Relaxed structures from a DFT study of an adatom of Au on free-standing monolayer 2H-WTe2

They can include metastable forms and reference structures, such as a clean host or a free molecule. Learned potentials proposed many of the starting structures, and made any amorphous part.

A slab (AuTe72W36, charge +2, net moment 1 μB), relaxed in r2SCAN+rVV10:
109
Lattice="21.2283 0 0 -10.6142 18.3843 0 0 0 20" pbc="T T F"
Te 0.004 2.043 7.256
Te 7.082 2.046 7.265
Te 10.619 2.044 7.251
Te 14.156 2.046 7.262
Te 3.547 2.053 7.254
Te 17.69 2.053 7.257
Te -1.767 5.104 7.27
Te 1.777 5.103 7.273
Te 5.315 5.11 7.253
Te 8.849 5.11 7.251
Te 12.39 5.11 7.253
Te 15.924 5.111 7.253
Te -3.53 8.175 7.262
Te 0.006 8.172 7.257
Te 3.541 8.174 7.261
Te 7.081 8.17 7.254
Te 10.62 8.171 7.262
Te 14.158 8.17 7.253
Te -5.308 11.238 7.27
Te -1.765 11.239 7.257
Te 1.775 11.238 7.259
Te 5.318 11.237 7.27
Te 8.845 11.228 7.255
Te 12.393 11.229 7.256
Te -7.074 14.302 7.256
Te -3.538 14.308 7.273
Te 0.005 14.299 7.26
Te 3.546 14.307 7.271
Te 7.081 14.302 7.259
Te 10.617 14.285 7.287
Te -8.827 17.373 7.294
Te -5.294 17.365 7.254
Te -1.762 17.367 7.253
Te 1.771 17.367 7.255
Te 5.302 17.365 7.255
Te 8.834 17.372 7.288
W -0.001 0.024 9.074
W 3.592 0.031 9.065
W 10.618 0.003 9.058
W 17.648 0.026 9.064
W -1.756 3.049 9.07
W 1.767 3.045 9.07
W 5.306 3.074 9.061
W 8.86 3.072 9.056
W 12.379 3.07 9.056
W 15.928 3.075 9.062
W 0.003 6.134 9.064
W 3.558 6.132 9.062
W 7.081 6.129 9.058
W 10.618 6.121 9.056
W 14.16 6.132 9.058
W 17.683 6.131 9.062
W -1.756 9.199 9.062
W 1.769 9.197 9.062
W 5.317 9.183 9.062
W 8.844 9.192 9.061
W 12.396 9.191 9.061
W 15.921 9.184 9.062
W 10.617 12.207 9.064
W -7.082 12.274 9.07
W -3.532 12.256 9.063
W 0.004 12.254 9.062
W 3.542 12.258 9.064
W 7.092 12.272 9.071
W -8.826 15.308 9.074
W -5.325 15.328 9.07
W -1.756 15.334 9.062
W 1.766 15.333 9.063
W 5.329 15.327 9.071
W 8.834 15.313 9.075
W -3.53 18.378 9.061
W 3.538 18.381 9.062
Te 10.618 14.286 10.844
Te -8.83 17.372 10.837
Te 8.837 17.372 10.844
Te 7.088 2.049 10.853
Te 10.619 2.045 10.862
Te 14.15 2.05 10.856
Te 0.004 2.053 10.889
Te 3.554 2.062 10.876
Te 17.683 2.062 10.872
Te -1.769 5.11 10.86
Te 1.779 5.109 10.857
Te 5.319 5.113 10.867
Te 8.85 5.109 10.861
Te 12.389 5.11 10.86
Te 15.921 5.114 10.868
Te -3.53 8.175 10.862
Te 0.006 8.174 10.868
Te 3.541 8.174 10.864
Te 7.081 8.166 10.866
Te 10.62 8.165 10.856
Te 14.158 8.166 10.867
Te -5.304 11.233 10.86
Te -1.764 11.238 10.868
Te 1.774 11.237 10.866
Te 5.314 11.232 10.86
Te 8.841 11.218 10.874
Te 12.396 11.219 10.871
Te -7.065 14.296 10.889
Te -3.531 14.306 10.857
Te 0.005 14.299 10.864
Te 3.539 14.305 10.86
Te 7.073 14.297 10.887
Te -5.282 17.367 10.876
Te -1.758 17.369 10.867
Te 1.767 17.369 10.866
Te 5.291 17.367 10.875
Au 10.624 16.348 12.749

A slab (AuTe72W36, charge +1), relaxed in r2SCAN+rVV10:
109
Lattice="21.2283 0 0 -10.6142 18.3843 0 0 0 20" pbc="T T F"
Te 0.001 2.043 7.264
Te 7.078 2.044 7.265
Te 10.614 2.043 7.26
Te 14.151 2.044 7.266
Te 3.546 2.052 7.26
Te 17.683 2.053 7.259
Te -1.77 5.102 7.275
Te 1.771 5.102 7.274
Te 5.31 5.11 7.261
Te 8.846 5.106 7.26
Te 12.383 5.106 7.259
Te 15.919 5.11 7.261
Te -3.537 8.171 7.266
Te 0 8.171 7.265
Te 3.538 8.171 7.267
Te 7.075 8.166 7.26
Te 10.615 8.168 7.265
Te 14.155 8.166 7.261
Te -5.311 11.236 7.274
Te -1.768 11.235 7.266
Te 1.769 11.235 7.264
Te 5.313 11.236 7.273
Te 8.841 11.223 7.259
Te 12.388 11.223 7.258
Te -7.075 14.299 7.264
Te -3.541 14.302 7.274
Te 0 14.298 7.266
Te 3.542 14.303 7.274
Te 7.076 14.299 7.262
Te 10.615 14.284 7.288
Te -8.832 17.37 7.287
Te -5.294 17.365 7.259
Te -1.764 17.363 7.261
Te 1.765 17.364 7.26
Te 5.295 17.365 7.259
Te 8.833 17.371 7.289
W 0.002 0.017 9.075
W 3.58 0.024 9.064
W 10.615 0.003 9.063
W 17.648 0.025 9.063
W 1.767 3.049 9.072
W 19.462 3.047 9.072
W 5.309 3.072 9.065
W 8.849 3.066 9.062
W 12.379 3.067 9.062
W 15.921 3.072 9.065
W 0.001 6.13 9.067
W 3.546 6.127 9.066
W 7.079 6.127 9.063
W 10.615 6.123 9.062
W 14.15 6.126 9.063
W 17.683 6.128 9.067
W -1.768 9.192 9.067
W 1.769 9.193 9.066
W 5.313 9.186 9.066
W 8.838 9.186 9.064
W 12.391 9.187 9.064
W 15.918 9.186 9.066
W 10.615 12.207 9.063
W -3.536 12.255 9.067
W 0.001 12.255 9.066
W 3.536 12.254 9.066
W 7.089 12.267 9.071
W 14.139 12.266 9.072
W -8.83 15.313 9.074
W -5.321 15.326 9.072
W -1.766 15.326 9.066
W 1.766 15.328 9.066
W 5.324 15.326 9.071
W 8.83 15.311 9.074
W -3.53 18.381 9.065
W 3.53 18.38 9.064
Te 10.614 14.284 10.84
Te -8.832 17.37 10.841
Te 8.832 17.37 10.839
Te 7.082 2.046 10.861
Te 10.614 2.045 10.864
Te 14.147 2.046 10.86
Te 0.001 2.051 10.884
Te 3.553 2.058 10.872
Te 17.677 2.058 10.873
Te -1.772 5.107 10.862
Te 1.773 5.107 10.863
Te 5.314 5.111 10.868
Te 8.847 5.105 10.863
Te 12.382 5.106 10.864
Te 15.915 5.111 10.868
Te -3.537 8.171 10.867
Te 0.001 8.172 10.868
Te 3.539 8.171 10.866
Te 7.076 8.163 10.868
Te 10.615 8.164 10.86
Te 14.154 8.163 10.868
Te -5.308 11.232 10.862
Te -1.767 11.234 10.868
Te 1.769 11.234 10.868
Te 5.31 11.232 10.861
Te 8.839 11.214 10.871
Te 12.39 11.214 10.872
Te -7.068 14.294 10.883
Te -3.536 14.302 10.863
Te 0.001 14.298 10.866
Te 3.537 14.302 10.861
Te 7.069 14.294 10.884
Te -5.286 17.367 10.872
Te -1.761 17.365 10.868
Te 1.762 17.366 10.868
Te 5.287 17.367 10.872
Au 10.613 16.344 12.742

A slab (AuTe72W36, charge +1), relaxed in r2SCAN+rVV10:
109
Lattice="21.2283 0 0 -10.6142 18.3843 0 0 0 20" pbc="T T F"
Te 7.078 2.044 7.123
Te 10.612 2.044 7.123
Te 0.007 2.067 7.093
Te 17.682 2.069 7.091
Te 1.776 5.114 7.122
Te 5.309 5.107 7.123
Te 12.382 5.109 7.123
Te 15.917 5.117 7.122
Te -3.534 8.174 7.125
Te 0.001 8.174 7.125
Te 7.077 8.166 7.122
Te 10.616 8.167 7.122
Te -5.302 11.236 7.124
Te 1.77 11.235 7.125
Te 5.305 11.224 7.12
Te 12.39 11.225 7.121
Te -3.535 14.298 7.125
Te 0.001 14.299 7.125
Te 7.061 14.278 7.091
Te 10.632 14.278 7.09
Te -8.822 17.357 7.092
Te -5.297 17.365 7.121
Te 1.759 17.366 7.121
Te 5.282 17.36 7.092
Te 3.535 2.041 7.223
Te 14.154 2.044 7.224
Te -1.767 5.101 7.228
Te 8.846 5.106 7.203
Te 3.539 8.17 7.206
Te 14.155 8.172 7.207
Te -1.766 11.236 7.206
Te 8.847 11.234 7.223
Te -7.081 14.303 7.227
Te 3.546 14.303 7.227
Te -1.769 17.363 7.206
Te 8.843 17.362 7.292
W 0.177 0.102 8.941
W 17.51 0.106 8.942
W 8.846 15.111 8.941
W 7.023 0.034 8.952
W 10.668 0.035 8.952
W 8.845 3.002 8.951
W 19.458 2.957 8.953
W 1.689 3.108 8.953
W 5.37 3.1 8.952
W 12.319 3.102 8.952
W 16.002 3.111 8.952
W 3.542 6.064 8.952
W 14.15 6.065 8.952
W 0.071 6.165 8.954
W 7.023 6.157 8.951
W 10.668 6.158 8.951
W 17.622 6.166 8.954
W -1.766 9.131 8.953
W 8.847 9.115 8.951
W -5.248 9.226 8.953
W 1.716 9.225 8.953
W 5.366 9.22 8.951
W 12.328 9.221 8.951
W 3.545 12.177 8.953
W 14.151 12.178 8.953
W -3.59 12.289 8.953
W 0.058 12.289 8.953
W 6.999 12.3 8.951
W 10.695 12.302 8.951
W -1.767 15.256 8.953
W -5.239 15.363 8.953
W 1.705 15.365 8.953
W 5.404 15.375 8.951
W 12.289 15.373 8.951
W -7.078 18.293 8.952
W 3.538 18.295 8.952
Te 8.843 17.362 10.399
Te 3.537 2.042 10.68
Te 14.152 2.045 10.679
Te -1.767 5.101 10.68
Te 8.846 5.106 10.698
Te 3.54 8.17 10.698
Te 14.154 8.172 10.697
Te -1.766 11.237 10.7
Te 8.848 11.232 10.678
Te -7.081 14.303 10.678
Te 3.547 14.303 10.678
Te -1.769 17.363 10.698
Te 7.079 2.044 10.78
Te 10.611 2.045 10.78
Te 0.008 2.062 10.803
Te 17.681 2.065 10.805
Te 1.777 5.115 10.784
Te 5.311 5.107 10.78
Te 12.381 5.109 10.78
Te 15.916 5.118 10.784
Te -3.535 8.175 10.781
Te 0.002 8.174 10.781
Te 7.078 8.165 10.779
Te 10.616 8.166 10.779
Te -5.302 11.236 10.781
Te 1.77 11.235 10.781
Te 5.305 11.223 10.783
Te 12.39 11.224 10.783
Te -3.534 14.298 10.781
Te 0.001 14.299 10.781
Te 7.064 14.278 10.802
Te 10.628 14.279 10.803
Te -8.824 17.359 10.803
Te -5.296 17.365 10.783
Te 1.758 17.366 10.784
Te 5.283 17.362 10.803
Au 8.843 17.366 12.91

A slab (AuTe72W36, charge +1, net moment 2 μB), relaxed in r2SCAN+rVV10:
109
Lattice="21.2283 0 0 -10.6142 18.3843 0 0 0 20" pbc="T T F"
Te 0.001 2.032 7.199
Te 7.077 2.044 7.182
Te 10.615 2.041 7.177
Te 14.154 2.044 7.183
Te 3.537 2.051 7.18
Te 17.694 2.051 7.178
Te -1.767 5.104 7.196
Te 1.77 5.104 7.194
Te 5.307 5.109 7.181
Te 8.844 5.109 7.178
Te 12.387 5.109 7.177
Te 15.924 5.109 7.181
Te -3.533 8.174 7.188
Te 0.001 8.17 7.19
Te 3.536 8.174 7.189
Te 7.075 8.172 7.181
Te 10.616 8.171 7.181
Te 14.156 8.172 7.182
Te -5.309 11.238 7.193
Te -1.77 11.236 7.191
Te 1.771 11.237 7.19
Te 5.311 11.238 7.193
Te 8.839 11.234 7.18
Te 12.392 11.234 7.178
Te -7.086 14.306 7.201
Te -3.541 14.301 7.194
Te 0.001 14.296 7.187
Te 3.543 14.301 7.195
Te 7.087 14.306 7.198
Te 10.616 14.3 7.209
Te -8.844 17.363 7.21
Te -5.3 17.358 7.178
Te -1.768 17.361 7.182
Te 1.769 17.362 7.181
Te 5.303 17.358 7.178
Te 8.847 17.364 7.213
W 0.003 0 9.016
W 3.566 0.015 8.975
W 7.077 -0.001 8.981
W 10.616 -0.001 8.981
W 17.662 0.017 8.975
W -1.765 3.057 8.995
W 1.766 3.06 8.995
W 5.307 3.067 8.982
W 8.852 3.067 8.978
W 12.378 3.068 8.978
W 15.925 3.067 8.982
W 0.002 6.128 8.992
W 3.545 6.13 8.988
W 7.075 6.131 8.981
W 10.616 6.124 8.978
W 14.156 6.129 8.982
W 17.685 6.132 8.988
W -5.306 9.188 8.988
W -1.764 9.194 8.991
W 1.766 9.196 8.991
W 5.31 9.188 8.987
W 8.845 9.192 8.981
W 12.386 9.194 8.981
W 10.617 12.227 8.975
W -7.079 12.261 8.995
W -3.539 12.258 8.992
W 0.001 12.254 8.991
W 3.54 12.256 8.992
W 7.08 12.263 8.995
W -8.848 15.323 9.017
W -5.312 15.323 8.995
W -1.764 15.323 8.987
W 1.765 15.325 8.987
W 5.316 15.323 8.994
W 8.848 15.32 9.016
W 3.539 18.381 8.981
Te 0.001 2.048 10.809
Te 3.547 2.048 10.788
Te 7.081 2.046 10.778
Te 10.615 2.044 10.781
Te 14.149 2.046 10.776
Te 17.684 2.048 10.79
Te -1.772 5.108 10.788
Te 1.774 5.109 10.79
Te 5.312 5.107 10.786
Te 8.846 5.108 10.78
Te 12.384 5.108 10.781
Te 15.919 5.107 10.786
Te -3.537 8.172 10.79
Te 0.001 8.171 10.793
Te 3.539 8.172 10.789
Te 7.08 8.169 10.785
Te 10.615 8.167 10.778
Te 14.151 8.169 10.784
Te -5.308 11.232 10.79
Te -1.769 11.236 10.792
Te 1.771 11.236 10.793
Te 5.31 11.232 10.79
Te 8.847 11.227 10.788
Te 12.384 11.227 10.79
Te -7.072 14.298 10.807
Te -3.535 14.303 10.79
Te 0.001 14.299 10.79
Te 3.537 14.303 10.788
Te 7.074 14.298 10.809
Te 10.615 14.283 10.806
Te -8.829 17.373 10.806
Te -5.298 17.369 10.79
Te -1.767 17.367 10.785
Te 1.769 17.367 10.785
Te 5.3 17.368 10.79
Te 8.831 17.372 10.803
Au 10.611 16.338 12.823

A slab (AuTe72W36, net moment 1 μB), relaxed in r2SCAN+rVV10:
109
Lattice="21.2283 0 0 -10.6142 18.3843 0 0 0 20" pbc="T T F"
Te 0.002 2.032 7.192
Te 3.54 2.05 7.175
Te 7.078 2.043 7.176
Te 10.617 2.044 7.173
Te 14.156 2.043 7.179
Te 17.693 2.049 7.175
Te -1.768 5.101 7.189
Te 1.767 5.101 7.186
Te 5.307 5.109 7.174
Te 8.846 5.109 7.173
Te 12.385 5.109 7.174
Te 15.922 5.11 7.177
Te -3.538 8.171 7.182
Te -0.002 8.169 7.181
Te 3.535 8.17 7.18
Te 7.073 8.171 7.174
Te 10.614 8.174 7.175
Te 14.155 8.172 7.178
Te -5.31 11.239 7.187
Te -1.771 11.235 7.183
Te 1.767 11.234 7.18
Te 5.308 11.239 7.183
Te 8.839 11.234 7.173
Te 12.389 11.234 7.175
Te -7.083 14.305 7.194
Te -3.542 14.3 7.188
Te 0 14.298 7.18
Te 3.542 14.3 7.186
Te 7.085 14.305 7.191
Te 10.616 14.302 7.201
Te -8.843 17.362 7.205
Te -5.298 17.36 7.173
Te -1.764 17.362 7.176
Te 1.769 17.362 7.175
Te 5.303 17.36 7.173
Te 8.849 17.362 7.205
W 0.002 0.001 9.008
W 3.566 0.014 8.969
W 10.617 0.003 8.974
W 17.668 0.013 8.97
W 1.769 3.057 8.987
W 5.309 3.07 8.974
W 8.85 3.066 8.972
W 12.383 3.067 8.973
W 15.925 3.07 8.976
W 19.462 3.054 8.988
W 0.001 6.129 8.983
W 3.541 6.126 8.978
W 7.077 6.129 8.973
W 10.615 6.129 8.972
W 14.152 6.129 8.976
W 17.687 6.128 8.981
W -5.308 9.192 8.98
W -1.769 9.191 8.981
W 1.766 9.192 8.98
W 5.307 9.191 8.977
W 8.841 9.191 8.973
W 12.385 9.192 8.975
W 10.613 12.234 8.968
W -7.08 12.261 8.988
W -3.538 12.256 8.984
W 0 12.256 8.98
W 3.535 12.254 8.98
W 7.078 12.26 8.984
W -8.845 15.319 9.008
W -5.311 15.326 8.988
W -1.766 15.323 8.979
W 1.767 15.324 8.978
W 5.314 15.325 8.985
W 8.847 15.319 9.006
W -3.532 18.382 8.975
W 3.537 18.38 8.975
Te 0.002 2.047 10.8
Te 3.55 2.048 10.78
Te 7.081 2.045 10.77
Te 10.616 2.046 10.773
Te 14.152 2.044 10.77
Te 17.684 2.045 10.781
Te -1.771 5.106 10.779
Te 1.772 5.107 10.779
Te 5.312 5.109 10.776
Te 8.847 5.108 10.771
Te 12.382 5.108 10.773
Te 15.918 5.108 10.778
Te -3.539 8.171 10.78
Te 0 8.171 10.781
Te 3.538 8.17 10.776
Te 7.076 8.169 10.774
Te 10.613 8.17 10.771
Te 14.15 8.169 10.777
Te -5.308 11.234 10.781
Te -1.768 11.234 10.781
Te 1.768 11.233 10.78
Te 5.306 11.233 10.778
Te 8.844 11.227 10.777
Te 12.381 11.228 10.779
Te -7.07 14.298 10.799
Te -3.535 14.302 10.78
Te 0.001 14.3 10.778
Te 3.537 14.3 10.776
Te 7.071 14.296 10.796
Te 10.614 14.284 10.796
Te -8.828 17.371 10.792
Te -5.296 17.37 10.782
Te -1.763 17.366 10.776
Te 1.768 17.366 10.776
Te 5.301 17.368 10.78
Te 8.834 17.369 10.794
Au 10.626 16.342 12.827

A slab (AuTe72W36, net moment 1 μB), relaxed in r2SCAN+rVV10:
109
Lattice="21.2283 0 0 -10.6142 18.3843 0 0 0 20" pbc="T T F"
Te -0.013 2.032 7.204
Te 3.522 2.032 7.2
Te 7.068 2.029 7.174
Te 10.602 2.03 7.175
Te 14.136 2.031 7.175
Te 17.67 2.029 7.177
Te -1.783 5.104 7.174
Te 1.755 5.088 7.193
Te 5.292 5.105 7.172
Te 8.83 5.097 7.173
Te 12.369 5.096 7.173
Te 15.908 5.097 7.177
Te -3.551 8.165 7.177
Te -0.013 8.158 7.188
Te 3.522 8.158 7.186
Te 7.061 8.166 7.176
Te 10.599 8.163 7.172
Te 14.139 8.162 7.172
Te -5.319 11.226 7.177
Te -1.782 11.227 7.183
Te 1.755 11.226 7.186
Te 5.291 11.228 7.183
Te 8.828 11.226 7.176
Te 12.369 11.228 7.179
Te -7.085 14.287 7.175
Te -3.555 14.294 7.19
Te -0.014 14.29 7.185
Te 3.525 14.29 7.185
Te 7.065 14.294 7.191
Te 10.594 14.287 7.177
Te -8.86 17.355 7.206
Te -5.33 17.359 7.193
Te -1.788 17.354 7.187
Te 1.755 17.351 7.184
Te 5.298 17.354 7.19
Te 8.839 17.359 7.194
W 1.756 3.054 9.006
W 5.313 3.068 8.966
W 8.835 3.053 8.972
W 12.369 3.054 8.974
W 15.902 3.052 8.975
W 19.423 3.069 8.97
W -0.015 6.111 8.987
W 3.524 6.114 8.985
W 7.062 6.123 8.972
W 10.6 6.12 8.97
W 14.137 6.121 8.972
W 17.677 6.123 8.975
W -1.785 9.184 8.981
W 1.756 9.184 8.984
W 5.294 9.183 8.98
W 8.832 9.184 8.974
W 12.369 9.18 8.972
W 15.905 9.183 8.975
W -3.553 12.244 8.981
W -0.015 12.248 8.984
W 3.524 12.249 8.984
W 7.064 12.244 8.981
W 10.594 12.245 8.976
W 14.143 12.246 8.976
W -5.329 15.316 8.988
W -1.781 15.312 8.985
W 1.755 15.309 8.984
W 5.291 15.311 8.986
W 8.838 15.317 8.99
W 12.37 15.284 8.971
W -7.09 18.377 9.007
W -3.557 18.377 8.986
W -0.015 18.377 8.98
W 3.523 18.379 8.981
W 7.07 18.377 8.989
W 10.598 18.375 9.008
Te -0.027 2.042 10.793
Te 3.538 2.042 10.795
Te 7.069 2.041 10.777
Te 10.601 2.037 10.776
Te 14.134 2.037 10.778
Te 17.668 2.04 10.78
Te -1.792 5.102 10.782
Te 1.756 5.103 10.796
Te 5.302 5.101 10.778
Te 8.833 5.099 10.769
Te 12.368 5.099 10.77
Te 15.904 5.099 10.77
Te -3.556 8.162 10.776
Te -0.016 8.161 10.78
Te 3.527 8.161 10.78
Te 7.065 8.162 10.774
Te 10.601 8.16 10.771
Te 14.136 8.16 10.773
Te -5.323 11.222 10.778
Te -1.784 11.225 10.781
Te 1.755 11.226 10.783
Te 5.294 11.224 10.78
Te 8.832 11.221 10.779
Te 12.369 11.222 10.77
Te -7.091 14.28 10.783
Te -3.554 14.288 10.78
Te -0.014 14.29 10.784
Te 3.523 14.289 10.786
Te 7.063 14.287 10.781
Te 10.601 14.28 10.782
Te -8.859 17.34 10.794
Te -5.317 17.353 10.798
Te -1.782 17.357 10.781
Te 1.754 17.355 10.779
Te 5.292 17.357 10.782
Te 8.827 17.352 10.802
Au 1.745 1.008 12.828

A slab (AuTe72W36, charge +1), relaxed in HSE06:
109
Lattice="21.1208 0 0 -10.5604 18.2912 0 0 0 20" pbc="T T F"
Te 7.039 2.033 7.088
Te 10.556 2.033 7.088
Te 0.006 2.052 7.07
Te 17.59 2.052 7.071
Te 1.762 5.089 7.088
Te 5.279 5.081 7.088
Te 12.316 5.082 7.088
Te 15.833 5.089 7.088
Te -3.522 8.131 7.091
Te -0.003 8.131 7.091
Te 7.038 8.127 7.088
Te 10.558 8.127 7.088
Te -5.281 11.178 7.09
Te 1.756 11.178 7.089
Te 5.274 11.17 7.088
Te 12.322 11.17 7.088
Te -3.522 14.225 7.09
Te -0.003 14.225 7.09
Te 7.026 14.21 7.068
Te 10.57 14.21 7.07
Te -8.782 17.273 7.068
Te -5.274 17.275 7.087
Te 1.748 17.275 7.087
Te 5.257 17.273 7.068
Te 3.515 2.031 7.208
Te 14.08 2.031 7.208
Te -1.763 5.074 7.212
Te 8.798 5.081 7.185
Te 3.517 8.13 7.189
Te 14.079 8.13 7.19
Te -1.762 11.178 7.189
Te 8.798 11.18 7.207
Te -7.051 14.231 7.212
Te 3.526 14.231 7.212
Te -1.763 17.274 7.189
Te 8.798 17.276 7.287
W 6.972 0.041 8.92
W 10.623 0.04 8.92
W 0.177 0.103 8.924
W 17.418 0.103 8.924
W 19.358 2.932 8.928
W 8.797 2.973 8.919
W 1.67 3.103 8.924
W 5.353 3.092 8.92
W 12.242 3.092 8.92
W 15.925 3.103 8.925
W 3.521 6.02 8.92
W 14.075 6.02 8.921
W 0.078 6.141 8.923
W 6.973 6.134 8.919
W 10.623 6.134 8.919
W 17.517 6.141 8.923
W -1.762 9.069 8.921
W 8.798 9.058 8.92
W -5.215 9.186 8.921
W 1.69 9.186 8.921
W 5.346 9.182 8.92
W 12.249 9.182 8.92
W 3.52 12.103 8.922
W 14.076 12.103 8.923
W -3.589 12.232 8.921
W 0.065 12.232 8.921
W 6.948 12.244 8.924
W 10.648 12.244 8.924
W 8.797 15.036 8.924
W -1.762 15.163 8.921
W -5.205 15.29 8.922
W 1.68 15.29 8.922
W 5.383 15.304 8.927
W 12.214 15.304 8.927
W -7.04 18.187 8.924
W 3.515 18.187 8.924
Te 8.797 17.274 10.402
Te 3.52 2.033 10.637
Te 14.075 2.033 10.638
Te -1.763 5.079 10.637
Te 8.798 11.175 10.638
Te -7.046 14.228 10.636
Te 3.522 14.229 10.636
Te 8.798 5.081 10.652
Te 3.518 8.13 10.651
Te 14.078 8.13 10.651
Te -1.762 11.179 10.652
Te -1.763 17.274 10.651
Te 7.041 2.034 10.751
Te 10.554 2.034 10.75
Te 0.01 2.059 10.778
Te 17.585 2.059 10.778
Te 1.765 5.094 10.757
Te 5.281 5.082 10.751
Te 12.314 5.083 10.751
Te 15.83 5.094 10.757
Te -3.522 8.133 10.753
Te -0.003 8.133 10.752
Te 7.038 8.125 10.75
Te 10.558 8.125 10.751
Te -5.28 11.177 10.753
Te 1.755 11.177 10.753
Te 5.271 11.165 10.756
Te 12.325 11.166 10.756
Te -3.52 14.224 10.752
Te -0.004 14.224 10.752
Te 7.021 14.203 10.779
Te 10.574 14.203 10.778
Te -8.774 17.273 10.779
Te -5.268 17.275 10.757
Te 1.743 17.275 10.757
Te 5.249 17.273 10.779
Au 8.791 17.267 12.932

A slab (AuTe72W36, charge -1), relaxed in r2SCAN+rVV10:
109
Lattice="21.2283 0 0 -10.6142 18.3843 0 0 0 20" pbc="T T F"
Te 3.532 2.046 7.111
Te 7.073 2.041 7.11
Te 10.615 2.04 7.106
Te 14.157 2.04 7.111
Te 17.698 2.046 7.111
Te -1.762 5.099 7.129
Te 1.764 5.099 7.128
Te 5.302 5.11 7.112
Te 8.843 5.109 7.106
Te 12.387 5.109 7.107
Te 15.927 5.11 7.112
Te -3.534 8.173 7.123
Te 0.001 8.17 7.126
Te 3.535 8.173 7.122
Te 7.071 8.174 7.113
Te 10.615 8.176 7.11
Te 14.158 8.174 7.113
Te -5.31 11.244 7.128
Te -1.769 11.235 7.127
Te 1.771 11.236 7.127
Te 5.312 11.244 7.127
Te 8.84 11.24 7.111
Te 12.39 11.239 7.111
Te -3.547 14.298 7.128
Te 0.001 14.295 7.121
Te 3.549 14.298 7.128
Te -5.307 17.356 7.11
Te -1.768 17.357 7.113
Te 1.77 17.357 7.113
Te 5.309 17.356 7.11
Te 0.001 2.015 7.153
Te -7.1 14.313 7.155
Te 7.101 14.313 7.154
Te 10.615 14.319 7.15
Te -8.861 17.353 7.152
Te 8.863 17.353 7.153
W 3.552 0.006 8.896
W 10.615 0 8.908
W 17.678 0.007 8.897
W 1.774 3.061 8.929
W 5.305 3.067 8.907
W 8.848 3.065 8.903
W 12.382 3.065 8.903
W 15.926 3.068 8.908
W 19.455 3.059 8.929
W -3.537 6.128 8.918
W 0.001 6.13 8.926
W 3.538 6.128 8.917
W 7.076 6.128 8.908
W 10.615 6.128 8.903
W 14.155 6.129 8.908
W -5.306 9.194 8.918
W -1.767 9.193 8.924
W 1.768 9.192 8.924
W 5.307 9.194 8.917
W 8.843 9.194 8.907
W 12.387 9.193 8.907
W 10.615 12.245 8.897
W -3.537 12.255 8.926
W 0.001 12.256 8.924
W 3.538 12.255 8.926
W 7.082 12.253 8.929
W 14.147 12.253 8.929
W -5.306 15.328 8.929
W -1.768 15.318 8.917
W 1.769 15.319 8.917
W 5.309 15.328 8.929
W -3.538 18.381 8.907
W 3.539 18.38 8.907
W 8.866 15.33 8.978
W 12.362 15.331 8.978
W 10.615 18.363 8.978
Te 0.001 2.048 10.743
Te 3.548 2.035 10.714
Te 7.078 2.044 10.7
Te 10.615 2.045 10.703
Te 14.152 2.044 10.699
Te 17.682 2.035 10.715
Te -1.771 5.105 10.72
Te 1.773 5.105 10.721
Te 5.31 5.105 10.709
Te 8.848 5.106 10.702
Te 12.382 5.106 10.702
Te 15.919 5.105 10.71
Te -3.54 8.17 10.717
Te 0.001 8.171 10.724
Te 3.541 8.17 10.717
Te 7.08 8.17 10.708
Te 10.615 8.17 10.701
Te 14.15 8.17 10.709
Te -5.309 11.234 10.722
Te -1.768 11.235 10.723
Te 1.769 11.235 10.723
Te 5.311 11.233 10.722
Te 8.858 11.231 10.715
Te 12.372 11.231 10.715
Te -7.072 14.297 10.742
Te -3.537 14.302 10.721
Te 0.001 14.302 10.718
Te 3.539 14.302 10.72
Te 7.073 14.297 10.742
Te -5.309 17.375 10.716
Te -1.769 17.367 10.708
Te 1.77 17.367 10.709
Te 5.31 17.375 10.716
Te 10.614 14.281 10.787
Te -8.829 17.372 10.785
Te 8.83 17.372 10.785
Au 10.622 16.345 12.894
